Relaxed structures from a DFT study of these cases:
- Rh (Fm-3m)
- pseudomorphic Rh on bare cubic TaN(100)

They can include metastable forms and reference structures, such as a clean host or a free molecule. Learned potentials proposed many of the starting structures, and made any amorphous part.

Whole layers (N3RhTa3, net moment 0.5 μB), relaxed in r2SCAN+rVV10 with the first 2 atoms held:
7
Lattice="3.1022 0 0 0 3.1022 0 0 0 26.5" pbc="T T F"
Ta 0 0 2
N 1.551 1.551 2
Ta 1.551 1.551 4.113
N 0 0 4.365
N 1.551 1.551 6.303
Ta 0 0 6.768
Rh 1.551 1.551 8.438

Whole layers (N3RhTa3), relaxed in r2SCAN+rVV10 with the first 2 atoms held:
7
Lattice="3.1022 0 0 0 3.1022 0 0 0 26.5" pbc="T T F"
Ta 0 0 2
N 1.551 1.551 2
Ta 1.551 1.551 4.129
N 0 0 4.212
N 1.551 1.551 6.33
Ta 0 0 6.817
Rh 0 0 9.007

Whole layers (N3RhTa3), relaxed in r2SCAN+rVV10 with the first 2 atoms held:
7
Lattice="3.1022 0 0 0 3.1022 0 0 0 26.5" pbc="T T F"
Ta 0 0 2
N 1.551 1.551 2
N 0 0 4.206
Ta 1.551 1.551 4.151
N 1.551 1.551 6.277
Ta 0 0 6.941
Rh 0 1.551 8.844

Whole layers (N3RhTa3, net moment 0.5 μB), relaxed in r2SCAN+rVV10 with the first 2 atoms held:
7
Lattice="3.1022 0 0 0 3.1022 0 0 0 26.5" pbc="T T F"
Ta 0 0 2
N 1.551 1.551 2
Ta 1.948 1.949 4.17
N 0.402 0.403 4.621
N 1.945 1.947 6.423
Ta 0.39 0.393 6.809
Rh 1.941 1.944 8.498

Whole layers (N3RhTa3), relaxed in PBEsol with the first 2 atoms held:
7
Lattice="3.1022 0 0 0 3.1022 0 0 0 26.5" pbc="T T F"
Ta 0 0 2
N 1.551 1.551 2
Ta 1.864 1.864 4.123
N 0.318 0.319 4.499
N 1.873 1.874 6.347
Ta 0.318 0.319 6.706
Rh 1.865 1.867 8.374

Whole layers (N3RhTa3), relaxed in rev-vdW-DF2 with the first 2 atoms held:
7
Lattice="3.1022 0 0 0 3.1022 0 0 0 26.5" pbc="T T F"
Ta 0 0 2
N 1.551 1.551 2
Ta 1.893 1.894 4.211
N 0.344 0.346 4.704
N 1.898 1.899 6.501
Ta 0.344 0.345 6.877
Rh 1.89 1.891 8.569

Whole layers (N3RhTa3), relaxed in RPBE with the first 2 atoms held:
7
Lattice="3.1022 0 0 0 3.1022 0 0 0 26.5" pbc="T T F"
Ta 0 0 2
N 1.551 1.551 2
Ta 1.87 1.877 4.265
N 0.315 0.322 4.823
N 1.87 1.877 6.635
Ta 0.316 0.323 7.01
Rh 1.859 1.867 8.732

Whole layers (N3Rh2Ta3), relaxed in r2SCAN+rVV10 with the first 2 atoms held:
8
Lattice="3.1022 0 0 0 3.1022 0 0 0 26.5" pbc="T T F"
Ta 0 0 2
N 1.551 1.551 2
Ta 1.551 1.551 4.133
N 0 0 4.217
N 1.551 1.551 6.321
Ta 0 0 6.785
Rh 0 0 9.051
Rh 1.551 1.551 10.355

Whole layers (N3Rh2Ta3), relaxed in r2SCAN+rVV10 with the first 2 atoms held:
8
Lattice="3.1022 0 0 0 3.1022 0 0 0 26.5" pbc="T T F"
Ta 0 0 2
N 1.551 1.551 2
Ta 1.551 1.551 4.134
N 0 0 4.254
N 1.551 1.551 6.278
Ta 0 0 6.842
Rh 0 1.551 8.914
Rh 1.551 0 10.15

Whole layers (N3Rh2Ta3, net moment 2.2 μB), relaxed in r2SCAN+rVV10 with the first 2 atoms held:
8
Lattice="3.1022 0 0 0 3.1022 0 0 0 26.5" pbc="T T F"
Ta 0 0 2
N 1.551 1.551 2
Ta 1.958 1.965 4.202
N 0.409 0.415 4.711
N 1.948 1.955 6.496
Ta 0.392 0.4 6.848
Rh 1.945 1.951 8.618
Rh 0.392 0.4 10.198

Whole layers (N3Rh2Ta3, net moment 1.7 μB), relaxed in PBEsol with the first 2 atoms held:
8
Lattice="3.1022 0 0 0 3.1022 0 0 0 26.5" pbc="T T F"
Ta 0 0 2
N 1.551 1.551 2
Ta 1.551 1.551 4.098
N 0 0 4.308
N 1.551 1.551 6.301
Ta 0 0 6.583
Rh 1.551 1.551 8.334
Rh 0 0 9.812

Whole layers (N3Rh2Ta3, net moment 2.2 μB), relaxed in r2SCAN+rVV10 with the first 2 atoms held:
8
Lattice="3.1022 0 0 0 3.1022 0 0 0 26.5" pbc="T T F"
Ta 0 0 2
N 1.551 1.551 2
Ta 1.551 1.551 4.11
N 0 0 4.426
N 1.551 1.551 6.347
Ta 0 0 6.702
Rh 1.551 1.551 8.454
Rh 0 0 10.043

Whole layers (N3Rh2Ta3, net moment 2.2 μB), relaxed in r2SCAN+rVV10 with the first 2 atoms held:
8
Lattice="3.1022 0 0 0 3.1022 0 0 0 26.5" pbc="T T F"
Ta 0 0 2
N 1.551 1.551 2
Ta 1.551 1.551 4.25
N 0 0 4.857
N 1.551 1.551 6.617
Ta 0 0 6.97
Rh 1.551 1.551 8.746
Rh 0 0 10.321

Whole layers (N3Rh2Ta3, net moment 1.7 μB), relaxed in PBEsol with the first 2 atoms held:
8
Lattice="3.1022 0 0 0 3.1022 0 0 0 26.5" pbc="T T F"
Ta 0 0 2
N 1.551 1.551 2
Ta 1.551 1.551 4.214
N 0 0 4.776
N 1.551 1.551 6.57
Ta 0 0 6.885
Rh 1.551 1.551 8.64
Rh 0 0 10.121

Whole layers (N3Rh2Ta3, net moment 1.7 μB), relaxed in PBEsol with the first 2 atoms held:
8
Lattice="3.1022 0 0 0 3.1022 0 0 0 26.5" pbc="T T F"
Ta 0 0 2
N 1.551 1.551 2
Ta 1.916 1.915 4.168
N 0.365 0.365 4.632
N 1.9 1.898 6.452
Ta 0.345 0.344 6.765
Rh 1.891 1.893 8.513
Rh 0.345 0.346 9.997

Whole layers (N3Rh2Ta3, net moment 1.8 μB), relaxed in rev-vdW-DF2 with the first 2 atoms held:
8
Lattice="3.1022 0 0 0 3.1022 0 0 0 26.5" pbc="T T F"
Ta 0 0 2
N 1.551 1.551 2
Ta 1.551 1.551 4.246
N 0 0 4.845
N 1.551 1.551 6.644
Ta 0 0 6.969
Rh 1.551 1.551 8.749
Rh 0 0 10.305

Whole layers (N3Rh2Ta3, net moment 1.7 μB), relaxed in rev-vdW-DF2 with the first 2 atoms held:
8
Lattice="3.1022 0 0 0 3.1022 0 0 0 26.5" pbc="T T F"
Ta 0 0 2
N 1.551 1.551 2
Ta 1.916 1.917 4.225
N 0.362 0.363 4.755
N 1.905 1.904 6.564
Ta 0.35 0.349 6.892
Rh 1.893 1.895 8.666
Rh 0.346 0.349 10.225

Whole layers (N3Rh2Ta3, net moment 1.9 μB), relaxed in RPBE with the first 2 atoms held:
8
Lattice="3.1022 0 0 0 3.1022 0 0 0 26.5" pbc="T T F"
Ta 0 0 2
N 1.551 1.551 2
Ta 1.551 1.551 4.275
N 0 0 4.926
N 1.551 1.551 6.762
Ta 0 0 7.077
Rh 1.551 1.551 8.901
Rh 0 0 10.537

Whole layers (N3Rh2Ta3, net moment 1.9 μB), relaxed in RPBE with the first 2 atoms held:
8
Lattice="3.1022 0 0 0 3.1022 0 0 0 26.5" pbc="T T F"
Ta 0 0 2
N 1.551 1.551 2
Ta 1.876 1.876 4.271
N 0.316 0.316 4.867
N 1.864 1.863 6.697
Ta 0.311 0.31 7.024
Rh 1.86 1.858 8.84
Rh 0.309 0.308 10.48

Whole layers (N3Rh3Ta3, net moment 1.4 μB), relaxed in r2SCAN+rVV10 with the first 2 atoms held:
9
Lattice="3.1022 0 0 0 3.1022 0 0 0 26.5" pbc="T T F"
Ta 0 0 2
N 1.551 1.551 2
Ta 1.551 1.551 4.106
N 0 0 4.412
N 1.551 1.551 6.339
Ta 0 0 6.702
Rh 1.551 1.551 8.405
Rh 0 0 10.02
Rh 1.551 1.551 11.215

Whole layers (N3Rh3Ta3, net moment 1.5 μB), relaxed in r2SCAN+rVV10 with the first 2 atoms held:
9
Lattice="3.1022 0 0 0 3.1022 0 0 0 26.5" pbc="T T F"
Ta 0 0 2
N 1.551 1.551 2
Ta 1.551 1.551 4.129
N 0 0 4.214
N 1.552 1.552 6.34
Ta 0.001 0.001 6.803
Rh 0.002 0.002 9.067
Rh 1.553 1.553 10.647
Rh 0.002 0.002 11.946

Whole layers (N3Rh3Ta3, net moment 1.4 μB), relaxed in r2SCAN+rVV10 with the first 2 atoms held:
9
Lattice="3.1022 0 0 0 3.1022 0 0 0 26.5" pbc="T T F"
Ta 0 0 2
N 1.551 1.551 2
Ta 1.551 1.551 4.246
N 0 0 4.847
N 1.551 1.551 6.611
Ta 0 0 6.965
Rh 1.551 1.551 8.694
Rh 0 0 10.307
Rh 1.551 1.551 11.501

Whole layers (N3Rh3Ta3, net moment 1.4 μB), relaxed in r2SCAN+rVV10 with the first 2 atoms held:
9
Lattice="3.1022 0 0 0 3.1022 0 0 0 26.5" pbc="T T F"
Ta 0 0 2
N 1.551 1.551 2
Ta 1.956 1.955 4.198
N 0.405 0.404 4.708
N 1.945 1.944 6.498
Ta 0.393 0.392 6.849
Rh 1.949 1.949 8.573
Rh 0.394 0.395 10.185
Rh 1.945 1.945 11.379

Whole layers (N3Rh3Ta3), relaxed in r2SCAN+rVV10 with the first 2 atoms held:
9
Lattice="3.1022 0 0 0 3.1022 0 0 0 26.5" pbc="T T F"
Ta 0 0 2
N 1.551 1.551 2
Ta 1.959 1.95 4.194
N 0.407 0.397 4.712
N 1.946 1.934 6.515
Ta 0.394 0.382 6.85
Rh 1.953 1.937 8.58
Rh 0.399 0.384 10.081
Rh 1.95 1.934 11.271

Whole layers (N3Rh3Ta3), relaxed in PBEsol with the first 2 atoms held:
9
Lattice="3.1022 0 0 0 3.1022 0 0 0 26.5" pbc="T T F"
Ta 0 0 2
N 1.551 1.551 2
Ta 1.551 1.551 4.212
N 0 0 4.787
N 1.551 1.551 6.58
Ta 0 0 6.9
Rh 1.551 1.551 8.634
Rh 0 0 10.118
Rh 1.551 1.551 11.313

Whole layers (N3Rh3Ta3), relaxed in PBEsol with the first 2 atoms held:
9
Lattice="3.1022 0 0 0 3.1022 0 0 0 26.5" pbc="T T F"
Ta 0 0 2
N 1.551 1.551 2
Ta 1.908 1.189 4.174
N 0.356 2.741 4.667
N 1.889 1.206 6.478
Ta 0.338 2.757 6.797
Rh 1.892 1.201 8.528
Rh 0.34 2.754 10.009
Rh 1.89 1.203 11.203

Whole layers (N3Rh3Ta3), relaxed in rev-vdW-DF2 with the first 2 atoms held:
9
Lattice="3.1022 0 0 0 3.1022 0 0 0 26.5" pbc="T T F"
Ta 0 0 2
N 1.551 1.551 2
Ta 1.551 1.551 4.243
N 0 0 4.847
N 1.551 1.551 6.647
Ta 0 0 6.976
Rh 1.551 1.551 8.727
Rh 0 0 10.274
Rh 1.551 1.551 11.499

Whole layers (N3Rh3Ta3), relaxed in rev-vdW-DF2 with the first 2 atoms held:
9
Lattice="3.1022 0 0 0 3.1022 0 0 0 26.5" pbc="T T F"
Ta 0 0 2
N 1.551 1.551 2
Ta 1.91 1.195 4.224
N 0.355 2.751 4.768
N 1.897 1.209 6.576
Ta 0.345 2.761 6.907
Rh 1.896 1.208 8.654
Rh 0.344 2.76 10.2
Rh 1.895 1.209 11.423

Whole layers (N3Rh3Ta3, net moment 1.2 μB), relaxed in RPBE with the first 2 atoms held:
9
Lattice="3.1022 0 0 0 3.1022 0 0 0 26.5" pbc="T T F"
Ta 0 0 2
N 1.551 1.551 2
Ta 1.551 1.551 4.279
N 0 0 4.922
N 1.551 1.551 6.741
Ta 0 0 7.077
Rh 1.551 1.551 8.862
Rh 0 0 10.601
Rh 1.551 1.551 11.897

Whole layers (N3Rh3Ta3, net moment 1.3 μB), relaxed in RPBE with the first 2 atoms held:
9
Lattice="3.1022 0 0 0 3.1022 0 0 0 26.5" pbc="T T F"
Ta 0 0 2
N 1.551 1.551 2
Ta 1.874 1.23 4.272
N 0.314 2.79 4.866
N 1.862 1.242 6.683
Ta 0.31 2.795 7.028
Rh 1.859 1.246 8.805
Rh 0.308 2.797 10.549
Rh 1.859 1.246 11.845

Whole layers (N3Rh3Ta3), relaxed in r2SCAN+rVV10 with the first 2 atoms held:
9
Lattice="3.1022 0 0 0 3.1022 0 0 0 26.5" pbc="T T F"
Ta 0 0 2
N 1.551 1.551 2
Ta 1.953 1.142 4.194
N 0.401 2.694 4.71
N 1.939 1.154 6.513
Ta 0.388 2.706 6.848
Rh 1.944 1.149 8.577
Rh 0.391 2.702 10.079
Rh 1.942 1.151 11.268
